Relaxed structures from a DFT study of Cu on Si's site at the Si core of the basal 30° Shockley partial in SiC (P63mc)

They can include metastable forms and reference structures, such as a clean host or a free molecule. Learned potentials proposed many of the starting structures, and made any amorphous part.

The defect in the perfect supercell (C448CuSi447, charge -1, net moment 2 μB), relaxed in r2SCAN:
896
Lattice="18.6574 -20.1532 -1.5388 18.6574 20.1532 1.5388 0 0 12.3107" pbc="T T T"
Si 17.778 -17.612 -0.014
C 17.758 -15.708 0.018
Si 15.993 -15.106 0.004
Si 21.324 -15.107 -0.002
C 15.987 -13.216 0.001
C 21.325 -13.216 0.004
Si 14.214 -12.592 0
Si 19.545 -12.593 -0.001
Si 24.875 -12.596 0
C 14.213 -10.697 0
C 19.546 -10.696 0
C 24.877 -10.7 0
Si 10.661 -10.078 0
Si 15.992 -10.076 0
Si 21.323 -10.076 0.001
Si 26.653 -10.078 0
C 10.661 -8.189 0
C 15.992 -8.186 0
C 21.323 -8.186 0
C 26.654 -8.189 0
Si 7.107 -7.559 0
Si 12.438 -7.557 0
Si 17.769 -7.556 0
Si 23.1 -7.557 0
Si 28.431 -7.558 0
C 7.109 -5.666 0
C 12.438 -5.662 0
C 17.769 -5.661 0
C 23.1 -5.662 0
C 28.431 -5.664 0
Si 5.33 -5.041 0
Si 10.66 -5.04 0
Si 15.992 -5.039 0
Si 21.323 -5.039 0
Si 26.655 -5.039 0
Si 31.988 -5.04 0
C 5.332 -3.154 0
C 10.661 -3.151 0
C 15.992 -3.15 0
C 26.654 -3.151 0
C 31.987 -3.152 0
C 21.323 -3.15 0
Si 3.549 -2.525 0
Si 8.883 -2.52 0
Si 14.215 -2.52 0
Si 19.546 -2.52 0
Si 24.878 -2.52 0
Si 30.213 -2.52 0
C 35.448 -0.685 0
C 3.557 -0.63 0
C 8.885 -0.625 0
C 14.215 -0.625 0
C 19.546 -0.625 0
C 24.877 -0.625 0
C 30.209 -0.625 0
Si 5.326 -0.002 0
Si 10.66 -0.002 0
Si 15.992 -0.002 0
Si 21.324 -0.002 0
Si 26.656 -0.002 0
Si 31.992 -0.002 0
C 18.655 -18.26 1.535
Si 20.429 -17.635 1.533
C 15.101 -15.737 1.541
C 20.433 -15.733 1.537
Si 18.654 -15.106 1.541
C 13.326 -13.225 1.539
C 18.66 -13.215 1.543
C 23.988 -13.225 1.54
Si 16.881 -12.593 1.539
Si 22.211 -12.592 1.54
C 11.549 -10.701 1.539
C 16.88 -10.696 1.539
C 22.212 -10.696 1.54
Si 13.326 -10.076 1.539
Si 18.658 -10.076 1.539
Si 23.988 -10.077 1.539
C 7.996 -8.191 1.539
C 13.326 -8.187 1.539
C 18.657 -8.185 1.539
C 23.989 -8.187 1.539
C 29.319 -8.19 1.539
Si 9.772 -7.558 1.539
Si 15.103 -7.557 1.539
Si 20.434 -7.556 1.539
Si 25.766 -7.558 1.539
C 9.773 -5.664 1.539
C 15.103 -5.662 1.539
C 20.434 -5.661 1.539
C 25.766 -5.663 1.539
C 31.096 -5.665 1.539
Si 7.995 -5.04 1.539
Si 13.326 -5.039 1.539
Si 18.657 -5.039 1.539
Si 23.989 -5.039 1.539
Si 29.321 -5.039 1.539
C 7.996 -3.152 1.539
C 13.326 -3.15 1.539
C 23.989 -3.15 1.539
C 29.32 -3.151 1.539
C 18.658 -3.15 1.539
Si 6.216 -2.52 1.538
Si 11.549 -2.52 1.539
Si 16.88 -2.52 1.539
Si 22.212 -2.52 1.539
Si 27.545 -2.52 1.539
Si 32.88 -2.519 1.539
C 6.221 -0.626 1.539
C 11.55 -0.625 1.539
C 16.881 -0.625 1.539
C 22.212 -0.625 1.539
C 27.543 -0.625 1.539
C 32.869 -0.625 1.545
Si 2.652 -0.001 1.53
Si 7.994 -0.002 1.539
Si 13.326 -0.002 1.539
Si 18.658 -0.002 1.539
Si 23.99 -0.002 1.539
Si 29.322 -0.002 1.539
Si 34.665 0 1.533
C 2.663 1.893 1.536
C 7.996 1.887 1.539
C 13.326 1.886 1.539
C 18.658 1.886 1.539
C 23.989 1.887 1.539
C 29.32 1.887 1.539
C 34.653 1.893 1.539
Si 4.434 2.518 1.538
Si 9.77 2.518 1.539
Si 15.103 2.517 1.539
Si 20.435 2.517 1.539
Si 25.767 2.517 1.539
Si 31.1 2.517 1.538
C 4.444 4.416 1.54
C 9.773 4.413 1.539
C 15.103 4.411 1.539
C 20.434 4.411 1.539
C 25.765 4.412 1.539
C 31.096 4.414 1.539
Si 7.994 5.036 1.539
Si 13.326 5.035 1.539
Si 18.657 5.035 1.539
Si 23.989 5.035 1.539
Si 29.321 5.036 1.539
C 7.996 6.926 1.539
C 13.326 6.923 1.539
C 18.657 6.922 1.539
C 23.988 6.923 1.539
C 29.318 6.926 1.539
Si 11.549 7.555 1.539
Si 16.88 7.554 1.539
Si 22.212 7.554 1.539
Si 27.543 7.556 1.539
C 11.549 9.45 1.539
C 16.88 9.447 1.539
C 22.212 9.448 1.539
C 27.541 9.451 1.539
Si 13.326 10.073 1.539
Si 18.657 10.071 1.539
Si 23.988 10.073 1.539
C 13.326 11.96 1.539
C 18.658 11.956 1.539
C 23.989 11.959 1.539
Si 15.104 12.592 1.539
Si 20.434 12.59 1.539
C 15.104 14.483 1.539
C 20.435 14.478 1.539
Si 18.657 15.107 1.539
C 18.657 16.986 1.538
Si 16.879 17.626 1.539
C 0.933 -0.685 1.615
Si 17.772 -17.635 3.073
C 17.769 -15.736 3.08
Si 15.993 -15.116 3.078
Si 21.319 -15.116 3.076
C 15.992 -13.224 3.078
C 21.324 -13.224 3.079
Si 14.216 -12.596 3.078
Si 19.547 -12.592 3.079
Si 24.876 -12.597 3.078
C 14.215 -10.699 3.078
C 19.547 -10.695 3.079
C 24.877 -10.7 3.078
Si 10.661 -10.078 3.078
Si 15.992 -10.076 3.078
Si 21.323 -10.075 3.078
Si 26.653 -10.078 3.078
C 10.661 -8.189 3.078
C 15.992 -8.186 3.078
C 21.323 -8.185 3.078
C 26.654 -8.189 3.078
Si 7.107 -7.559 3.078
Si 12.438 -7.557 3.078
Si 17.769 -7.556 3.078
Si 23.1 -7.557 3.078
Si 28.431 -7.558 3.078
C 7.108 -5.665 3.078
C 12.438 -5.663 3.078
C 17.769 -5.661 3.078
C 23.1 -5.662 3.078
C 28.431 -5.664 3.078
Si 5.329 -5.04 3.077
Si 10.66 -5.039 3.078
Si 15.992 -5.039 3.078
Si 21.323 -5.039 3.078
Si 26.655 -5.039 3.078
Si 31.986 -5.04 3.078
C 5.33 -3.153 3.078
C 10.661 -3.151 3.078
C 15.992 -3.15 3.078
C 26.654 -3.151 3.078
C 31.984 -3.153 3.078
C 21.323 -3.15 3.078
Si 3.549 -2.519 3.073
Si 8.883 -2.52 3.078
Si 14.215 -2.52 3.078
Si 19.546 -2.52 3.078
Si 24.878 -2.52 3.078
Si 30.21 -2.52 3.078
C 3.56 -0.625 3.078
C 8.885 -0.625 3.078
C 14.215 -0.625 3.078
C 19.546 -0.625 3.078
C 24.877 -0.625 3.078
C 30.206 -0.625 3.079
C 35.536 -0.629 3.08
Si -0.002 0 3.062
Si 5.329 -0.001 3.077
Si 10.66 -0.002 3.078
Si 15.992 -0.002 3.078
Si 21.324 -0.002 3.078
Si 26.655 -0.002 3.078
Si 31.986 -0.001 3.079
C 5.331 1.888 3.077
C 10.661 1.887 3.078
C 15.992 1.886 3.078
C 21.323 1.886 3.078
C 26.654 1.887 3.078
C 31.984 1.889 3.079
Si 7.104 2.518 3.078
Si 12.437 2.517 3.078
Si 17.769 2.517 3.078
Si 23.101 2.517 3.078
Si 28.433 2.518 3.078
Si 33.767 2.518 3.073
C 7.108 4.414 3.078
C 12.438 4.412 3.078
C 17.769 4.411 3.078
C 23.1 4.412 3.078
C 28.431 4.413 3.078
Si 5.329 5.037 3.078
Si 10.66 5.036 3.078
Si 15.992 5.035 3.078
Si 21.323 5.035 3.078
Si 26.655 5.036 3.078
Si 31.986 5.037 3.078
C 10.661 6.924 3.078
C 15.992 6.923 3.078
C 21.323 6.923 3.078
C 26.654 6.925 3.078
Si 8.883 7.556 3.078
Si 14.214 7.555 3.078
Si 19.546 7.554 3.078
Si 24.877 7.555 3.078
Si 30.208 7.557 3.078
C 14.214 9.448 3.078
C 19.546 9.446 3.078
C 24.877 9.449 3.078
C 8.884 9.451 3.078
Si 10.661 10.074 3.078
Si 15.992 10.072 3.078
Si 21.323 10.072 3.078
Si 26.653 10.074 3.078
C 15.991 11.958 3.078
C 21.324 11.958 3.078
Si 12.439 12.594 3.078
Si 17.769 12.59 3.078
Si 23.1 12.591 3.078
C 17.768 14.478 3.078
C 23.102 14.482 3.078
Si 15.993 15.107 3.08
Si 21.324 15.107 3.076
C 15.991 16.985 3.083
C 21.328 16.985 3.076
Si 19.546 17.626 3.079
C 18.655 -18.263 4.617
Si 20.432 -17.636 4.617
C 15.103 -15.738 4.617
C 20.434 -15.738 4.617
Si 18.656 -15.116 4.617
C 13.327 -13.226 4.617
C 18.658 -13.223 4.617
C 23.989 -13.226 4.617
Si 16.882 -12.596 4.617
Si 22.211 -12.596 4.617
C 11.55 -10.701 4.617
C 16.881 -10.698 4.617
C 22.212 -10.699 4.617
Si 13.327 -10.078 4.617
Si 18.658 -10.075 4.617
Si 23.988 -10.077 4.617
C 7.996 -8.19 4.617
C 13.326 -8.188 4.617
C 18.657 -8.185 4.617
C 23.989 -8.188 4.617
C 29.319 -8.19 4.617
Si 9.772 -7.558 4.617
Si 15.103 -7.557 4.617
Si 20.434 -7.556 4.617
Si 25.765 -7.558 4.617
C 9.773 -5.663 4.617
C 15.103 -5.662 4.617
C 20.434 -5.661 4.617
C 25.765 -5.663 4.617
C 31.095 -5.666 4.617
Si 7.994 -5.039 4.617
Si 13.326 -5.039 4.617
Si 18.657 -5.039 4.617
Si 23.989 -5.039 4.617
Si 29.32 -5.04 4.617
C 7.996 -3.151 4.617
C 13.326 -3.15 4.617
C 23.989 -3.15 4.616
C 29.319 -3.152 4.617
C 18.658 -3.15 4.617
Si 6.216 -2.52 4.616
Si 11.549 -2.52 4.617
Si 16.88 -2.52 4.617
Si 22.212 -2.52 4.617
Si 27.544 -2.52 4.617
Si 32.875 -2.52 4.616
C 0.884 -0.625 4.62
C 6.221 -0.625 4.617
C 11.55 -0.625 4.617
C 16.881 -0.625 4.617
C 22.212 -0.625 4.617
C 27.541 -0.625 4.617
C 32.871 -0.626 4.618
Si 2.66 -0.002 4.612
Si 7.994 -0.002 4.617
Si 13.326 -0.002 4.617
Si 18.658 -0.002 4.617
Si 23.989 -0.002 4.616
Si 29.32 -0.002 4.617
Si 34.652 -0.002 4.614
C 2.663 1.889 4.615
C 7.996 1.887 4.617
C 13.326 1.886 4.617
C 18.658 1.886 4.617
C 23.988 1.887 4.617
C 29.319 1.887 4.617
C 34.649 1.889 4.616
Si 4.438 2.517 4.615
Si 9.771 2.518 4.617
Si 15.103 2.517 4.617
Si 20.435 2.517 4.617
Si 25.767 2.517 4.617
Si 31.099 2.518 4.616
C 4.442 4.414 4.617
C 9.773 4.412 4.617
C 15.103 4.411 4.617
C 20.434 4.411 4.617
C 25.765 4.412 4.616
C 31.095 4.414 4.617
Si 7.994 5.036 4.617
Si 13.326 5.035 4.617
Si 18.657 5.035 4.617
Si 23.989 5.035 4.617
Si 29.32 5.036 4.617
C 7.996 6.926 4.617
C 13.326 6.923 4.617
C 18.657 6.922 4.617
C 23.988 6.924 4.617
C 29.318 6.926 4.617
Si 11.549 7.555 4.617
Si 16.88 7.554 4.617
Si 22.212 7.555 4.617
Si 27.543 7.556 4.617
C 11.549 9.45 4.617
C 16.88 9.447 4.617
C 22.212 9.448 4.617
C 27.542 9.451 4.617
Si 13.326 10.073 4.617
Si 18.658 10.072 4.617
Si 23.988 10.073 4.617
C 13.326 11.96 4.617
C 18.657 11.957 4.617
C 23.988 11.96 4.617
Si 15.104 12.591 4.617
Si 20.434 12.592 4.617
C 15.102 14.482 4.619
C 20.434 14.483 4.617
Si 18.654 15.107 4.617
C 18.653 16.985 4.62
Si 16.882 17.629 4.614
Si 17.772 -17.635 6.161
C 17.769 -15.736 6.154
Si 15.993 -15.117 6.156
Si 21.319 -15.116 6.158
C 15.992 -13.224 6.156
C 21.324 -13.224 6.155
Si 14.216 -12.596 6.156
Si 19.547 -12.592 6.155
Si 24.876 -12.597 6.155
C 14.215 -10.699 6.156
C 19.547 -10.695 6.154
C 24.877 -10.701 6.155
Si 10.661 -10.078 6.155
Si 15.992 -10.076 6.155
Si 21.323 -10.075 6.155
Si 26.653 -10.078 6.155
C 10.661 -8.189 6.155
C 15.992 -8.186 6.155
C 21.323 -8.185 6.155
C 26.654 -8.189 6.155
Si 7.107 -7.558 6.155
Si 12.438 -7.557 6.155
Si 17.769 -7.556 6.156
Si 23.1 -7.557 6.155
Si 28.431 -7.558 6.155
C 7.107 -5.664 6.155
C 12.438 -5.663 6.155
C 17.769 -5.661 6.156
C 23.1 -5.662 6.155
C 28.43 -5.664 6.155
Si 5.328 -5.039 6.155
Si 10.66 -5.039 6.155
Si 15.992 -5.039 6.155
Si 21.323 -5.039 6.155
Si 26.655 -5.039 6.155
Si 31.985 -5.04 6.155
C 5.329 -3.152 6.155
C 10.661 -3.151 6.155
C 15.992 -3.15 6.155
C 26.654 -3.151 6.155
C 31.983 -3.153 6.155
C 21.323 -3.15 6.155
Si 3.549 -2.519 6.155
Si 8.883 -2.52 6.155
Si 14.215 -2.52 6.156
Si 19.546 -2.52 6.155
Si 24.878 -2.52 6.155
Si 30.209 -2.52 6.155
C 3.552 -0.625 6.155
C 8.886 -0.625 6.155
C 14.215 -0.625 6.155
C 19.546 -0.625 6.155
C 24.877 -0.625 6.155
C 30.207 -0.625 6.155
C 35.535 -0.626 6.155
Si -0.003 0 6.155
Si 5.327 -0.002 6.155
Si 10.66 -0.002 6.156
Si 15.992 -0.002 6.155
Si 21.324 -0.002 6.155
Si 26.654 -0.002 6.155
Si 31.987 -0.002 6.155
C 5.33 1.888 6.155
C 10.661 1.887 6.155
C 15.992 1.886 6.155
C 21.323 1.886 6.155
C 26.654 1.887 6.155
C 31.984 1.888 6.155
Si 7.104 2.517 6.155
Si 12.437 2.517 6.155
Si 17.769 2.517 6.155
Si 23.101 2.517 6.155
Si 28.432 2.518 6.155
Si 33.765 2.518 6.156
C 7.107 4.413 6.155
C 12.438 4.412 6.155
C 17.769 4.411 6.155
C 23.1 4.412 6.155
C 28.43 4.413 6.156
Si 5.328 5.036 6.155
Si 10.66 5.036 6.155
Si 15.992 5.035 6.155
Si 21.323 5.035 6.155
Si 26.654 5.036 6.155
Si 31.986 5.036 6.156
C 10.661 6.925 6.156
C 15.992 6.923 6.155
C 21.323 6.923 6.155
C 26.653 6.925 6.155
Si 8.884 7.556 6.155
Si 14.214 7.555 6.155
Si 19.546 7.554 6.155
Si 24.877 7.555 6.155
Si 30.208 7.556 6.156
C 14.215 9.448 6.155
C 19.546 9.447 6.155
C 24.877 9.449 6.156
C 8.885 9.451 6.155
Si 10.661 10.074 6.155
Si 15.992 10.072 6.156
Si 21.323 10.073 6.155
Si 26.653 10.075 6.156
C 15.992 11.958 6.156
C 21.323 11.96 6.156
Si 12.439 12.594 6.155
Si 17.768 12.591 6.156
Si 23.099 12.594 6.155
C 17.767 14.481 6.157
C 23.099 14.488 6.155
Si 15.992 15.111 6.156
Si 21.32 15.114 6.154
C 15.991 16.998 6.156
C 21.321 17.001 6.154
Si 19.541 17.634 6.151
C 18.655 -18.261 7.699
Si 20.429 -17.635 7.701
C 15.101 -15.737 7.693
C 20.433 -15.734 7.696
Si 18.654 -15.106 7.693
C 13.326 -13.225 7.694
C 18.66 -13.216 7.691
C 23.988 -13.225 7.694
Si 16.881 -12.593 7.695
Si 22.211 -12.592 7.693
C 11.549 -10.701 7.694
C 16.88 -10.696 7.694
C 22.212 -10.696 7.693
Si 13.326 -10.077 7.694
Si 18.658 -10.076 7.694
Si 23.988 -10.077 7.694
C 7.996 -8.19 7.694
C 13.326 -8.187 7.694
C 18.657 -8.185 7.694
C 23.989 -8.187 7.694
C 29.319 -8.19 7.694
Si 9.772 -7.558 7.694
Si 15.103 -7.557 7.694
Si 20.434 -7.556 7.694
Si 25.766 -7.558 7.694
C 9.773 -5.663 7.694
C 15.103 -5.662 7.694
C 20.434 -5.661 7.694
C 25.766 -5.663 7.694
C 31.095 -5.666 7.694
Si 7.994 -5.039 7.694
Si 13.326 -5.039 7.694
Si 18.657 -5.039 7.694
Si 23.989 -5.039 7.694
Si 29.32 -5.04 7.694
C 7.996 -3.151 7.694
C 13.326 -3.15 7.694
C 23.989 -3.15 7.694
C 29.319 -3.152 7.694
C 18.658 -3.15 7.694
Si 6.216 -2.52 7.695
Si 11.549 -2.52 7.694
Si 16.881 -2.52 7.694
Si 22.212 -2.52 7.694
Si 27.544 -2.52 7.694
Si 32.875 -2.52 7.694
C 0.884 -0.625 7.689
C 6.221 -0.625 7.693
C 11.55 -0.625 7.694
C 16.881 -0.625 7.694
C 22.212 -0.625 7.694
C 27.541 -0.625 7.694
C 32.871 -0.626 7.693
Si 2.66 -0.003 7.698
Si 7.994 -0.002 7.694
Si 13.326 -0.002 7.694
Si 18.658 -0.002 7.694
Si 23.989 -0.002 7.694
Si 29.32 -0.002 7.694
Si 34.652 -0.002 7.697
C 2.663 1.888 7.696
C 7.996 1.887 7.694
C 13.326 1.886 7.694
C 18.658 1.886 7.694
C 23.988 1.887 7.694
C 29.319 1.887 7.694
C 34.649 1.888 7.695
Si 4.438 2.517 7.695
Si 9.771 2.518 7.694
Si 15.103 2.517 7.694
Si 20.435 2.517 7.694
Si 25.767 2.517 7.694
Si 31.099 2.518 7.695
C 4.442 4.414 7.694
C 9.773 4.413 7.694
C 15.103 4.411 7.694
C 20.434 4.411 7.694
C 25.765 4.412 7.694
C 31.095 4.414 7.694
Si 7.994 5.036 7.694
Si 13.326 5.035 7.694
Si 18.657 5.035 7.694
Si 23.989 5.035 7.694
Si 29.32 5.036 7.694
C 7.996 6.926 7.694
C 13.326 6.923 7.694
C 18.657 6.922 7.694
C 23.988 6.924 7.694
C 29.318 6.926 7.694
Si 11.549 7.555 7.694
Si 16.88 7.554 7.694
Si 22.212 7.555 7.694
Si 27.543 7.556 7.694
C 11.55 9.45 7.694
C 16.881 9.447 7.694
C 22.212 9.448 7.694
C 27.542 9.451 7.694
Si 13.327 10.074 7.694
Si 18.658 10.072 7.694
Si 23.988 10.074 7.694
C 13.326 11.961 7.694
C 18.658 11.958 7.694
C 23.988 11.962 7.694
Si 15.104 12.593 7.694
Si 20.434 12.594 7.694
C 15.102 14.485 7.694
C 20.434 14.487 7.694
Si 18.655 15.112 7.694
C 18.656 16.999 7.694
Si 16.88 17.633 7.694
Si 17.778 -17.613 9.249
C 17.759 -15.709 9.216
Si 15.993 -15.106 9.23
Si 21.324 -15.107 9.235
C 15.988 -13.216 9.233
C 21.325 -13.216 9.229
Si 14.214 -12.592 9.234
Si 19.545 -12.593 9.234
Si 24.875 -12.596 9.233
C 14.213 -10.697 9.233
C 19.546 -10.696 9.233
C 24.877 -10.7 9.233
Si 10.661 -10.078 9.233
Si 15.992 -10.076 9.233
Si 21.323 -10.076 9.233
Si 26.653 -10.078 9.233
C 10.661 -8.189 9.233
C 15.992 -8.186 9.233
C 21.323 -8.186 9.233
C 26.654 -8.189 9.233
Si 7.107 -7.559 9.233
Si 12.438 -7.557 9.233
Si 17.769 -7.556 9.233
Si 23.1 -7.557 9.233
Si 28.431 -7.558 9.233
C 7.108 -5.665 9.233
C 12.438 -5.662 9.233
C 17.769 -5.661 9.233
C 23.1 -5.662 9.233
C 28.431 -5.664 9.233
Si 5.329 -5.04 9.234
Si 10.66 -5.039 9.233
Si 15.992 -5.039 9.233
Si 21.323 -5.039 9.233
Si 26.655 -5.039 9.233
Si 31.986 -5.04 9.233
C 5.331 -3.153 9.233
C 10.661 -3.151 9.233
C 15.992 -3.15 9.233
C 21.323 -3.15 9.233
C 26.654 -3.151 9.233
C 31.984 -3.153 9.233
Si 3.549 -2.519 9.238
Si 8.883 -2.52 9.233
Si 14.215 -2.52 9.233
Si 19.546 -2.52 9.233
Si 24.878 -2.52 9.233
Si 30.21 -2.52 9.233
C 3.561 -0.625 9.232
C 8.885 -0.625 9.233
C 14.215 -0.625 9.233
C 19.546 -0.625 9.233
C 24.877 -0.625 9.233
C 30.206 -0.626 9.232
C 35.535 -0.63 9.23
Si -0.002 -0.001 9.249
Si 5.33 -0.001 9.233
Si 10.66 -0.002 9.233
Si 15.992 -0.002 9.233
Si 21.324 -0.002 9.233
Si 26.655 -0.002 9.233
Si 31.986 -0.001 9.232
C 5.331 1.888 9.234
C 10.661 1.887 9.233
C 15.992 1.886 9.233
C 21.323 1.886 9.233
C 26.654 1.887 9.233
C 31.985 1.889 9.232
Si 7.104 2.518 9.233
Si 12.437 2.517 9.233
Si 17.769 2.517 9.233
Si 23.101 2.517 9.233
Si 28.433 2.518 9.233
Si 33.767 2.518 9.238
C 7.108 4.414 9.233
C 12.438 4.412 9.233
C 17.769 4.411 9.233
C 23.1 4.412 9.233
C 28.431 4.413 9.233
Si 5.329 5.036 9.233
Si 10.66 5.036 9.233
Si 15.992 5.035 9.233
Si 21.323 5.035 9.233
Si 26.655 5.036 9.233
Si 31.986 5.037 9.233
C 10.661 6.925 9.233
C 15.992 6.923 9.233
C 21.323 6.923 9.233
C 26.654 6.925 9.233
Si 8.883 7.556 9.233
Si 14.214 7.555 9.233
Si 19.546 7.554 9.233
Si 24.877 7.555 9.233
Si 30.208 7.557 9.233
C 14.215 9.448 9.233
C 19.546 9.447 9.233
C 24.877 9.449 9.233
C 8.884 9.451 9.233
Si 10.661 10.074 9.233
Si 15.992 10.072 9.233
Si 21.323 10.073 9.233
Si 26.653 10.075 9.233
C 15.992 11.958 9.232
C 21.323 11.96 9.232
Si 12.439 12.594 9.233
Si 17.769 12.591 9.232
Si 23.099 12.594 9.233
C 17.767 14.481 9.231
C 23.099 14.488 9.233
Si 15.992 15.111 9.233
Si 21.32 15.114 9.234
C 15.991 16.998 9.232
C 21.321 17.001 9.234
Si 19.541 17.634 9.237
C 0.932 -0.687 10.695
Cu 18.658 -20.057 10.77
C 18.656 -18.09 10.774
Si 20.415 -17.614 10.772
C 15.106 -15.734 10.772
C 20.454 -15.709 10.772
Si 18.657 -15.125 10.772
C 13.325 -13.224 10.772
C 18.657 -13.222 10.772
C 23.988 -13.225 10.772
Si 16.882 -12.593 10.772
Si 22.21 -12.593 10.772
C 11.549 -10.701 10.772
C 16.88 -10.696 10.772
C 22.212 -10.697 10.772
Si 13.326 -10.076 10.772
Si 18.657 -10.075 10.772
Si 23.988 -10.077 10.772
C 7.996 -8.191 10.772
C 13.326 -8.186 10.772
C 18.657 -8.185 10.772
C 23.989 -8.187 10.772
C 29.319 -8.19 10.772
Si 9.772 -7.558 10.772
Si 15.103 -7.557 10.772
Si 20.434 -7.557 10.772
Si 25.766 -7.558 10.772
C 9.773 -5.664 10.772
C 15.103 -5.661 10.772
C 20.435 -5.661 10.772
C 25.766 -5.663 10.772
C 31.096 -5.665 10.772
Si 7.995 -5.04 10.772
Si 13.326 -5.039 10.772
Si 18.657 -5.039 10.772
Si 23.989 -5.039 10.772
Si 29.321 -5.039 10.772
C 7.996 -3.152 10.772
C 13.326 -3.15 10.772
C 23.989 -3.15 10.772
C 29.32 -3.151 10.772
C 18.658 -3.15 10.772
Si 6.216 -2.52 10.772
Si 11.549 -2.52 10.772
Si 16.88 -2.52 10.772
Si 22.212 -2.52 10.772
Si 27.545 -2.52 10.772
Si 32.88 -2.52 10.772
C 6.221 -0.626 10.772
C 11.55 -0.625 10.772
C 16.881 -0.625 10.772
C 22.212 -0.625 10.772
C 27.543 -0.625 10.772
C 32.869 -0.625 10.766
Si 2.651 -0.002 10.781
Si 7.994 -0.002 10.772
Si 13.326 -0.002 10.772
Si 18.658 -0.002 10.772
Si 23.99 -0.002 10.772
Si 29.322 -0.002 10.772
Si 34.664 -0.001 10.777
C 2.662 1.892 10.775
C 7.996 1.887 10.772
C 13.326 1.886 10.772
C 18.658 1.886 10.772
C 23.989 1.887 10.772
C 29.32 1.887 10.772
C 34.653 1.893 10.772
Si 4.433 2.518 10.773
Si 9.77 2.518 10.772
Si 15.103 2.517 10.772
Si 20.435 2.517 10.772
Si 25.767 2.517 10.772
Si 31.1 2.517 10.773
C 4.444 4.416 10.771
C 9.773 4.413 10.772
C 15.103 4.411 10.772
C 20.434 4.411 10.772
C 25.765 4.412 10.772
C 31.096 4.414 10.772
Si 7.994 5.036 10.772
Si 13.326 5.035 10.772
Si 18.657 5.035 10.772
Si 23.989 5.035 10.772
Si 29.321 5.036 10.772
C 7.996 6.926 10.772
C 13.326 6.923 10.772
C 18.657 6.922 10.772
C 23.988 6.923 10.772
C 29.318 6.926 10.772
Si 11.549 7.555 10.772
Si 16.88 7.554 10.772
Si 22.212 7.555 10.772
Si 27.543 7.556 10.772
C 11.549 9.45 10.772
C 16.88 9.447 10.772
C 22.212 9.448 10.771
C 27.542 9.451 10.772
Si 13.326 10.073 10.772
Si 18.658 10.072 10.772
Si 23.988 10.073 10.771
C 13.326 11.96 10.772
C 18.658 11.957 10.771
C 23.989 11.96 10.771
Si 15.104 12.591 10.771
Si 20.434 12.592 10.771
C 15.102 14.482 10.77
C 20.434 14.483 10.772
Si 18.654 15.107 10.77
C 18.652 16.984 10.768
Si 16.882 17.628 10.774
C 5.329 1.888 12.311
C 10.661 1.887 12.311
C 15.992 1.886 12.311
C 21.323 1.886 12.311
C 26.654 1.887 12.311
C 31.987 1.888 12.311
Si 7.103 2.518 12.311
Si 12.437 2.517 12.311
Si 17.769 2.517 12.311
Si 23.101 2.517 12.311
Si 28.433 2.517 12.311
Si 33.77 2.519 12.311
C 7.108 4.414 12.311
C 12.438 4.412 12.311
C 17.769 4.411 12.311
C 23.1 4.412 12.311
C 28.431 4.413 12.311
Si 5.328 5.036 12.311
Si 10.66 5.036 12.311
Si 15.992 5.035 12.311
Si 21.323 5.035 12.311
Si 26.655 5.036 12.311
Si 31.989 5.037 12.311
C 10.661 6.925 12.311
C 15.992 6.922 12.311
C 21.323 6.923 12.311
C 26.654 6.925 12.311
Si 8.883 7.556 12.311
Si 14.214 7.555 12.311
Si 19.546 7.554 12.311
Si 24.877 7.555 12.311
Si 30.208 7.557 12.311
C 14.214 9.448 12.311
C 19.546 9.446 12.31
C 24.877 9.449 12.31
C 8.884 9.451 12.311
Si 10.661 10.074 12.311
Si 15.992 10.072 12.311
Si 21.323 10.072 12.31
Si 26.653 10.074 12.311
C 15.991 11.957 12.31
C 21.324 11.958 12.31
Si 12.439 12.594 12.311
Si 17.769 12.589 12.31
Si 23.1 12.591 12.311
C 17.768 14.478 12.31
C 23.103 14.482 12.311
Si 15.993 15.107 12.308
Si 21.324 15.107 12.312
C 15.991 16.985 12.305
C 21.328 16.984 12.312
Si 19.546 17.625 12.308
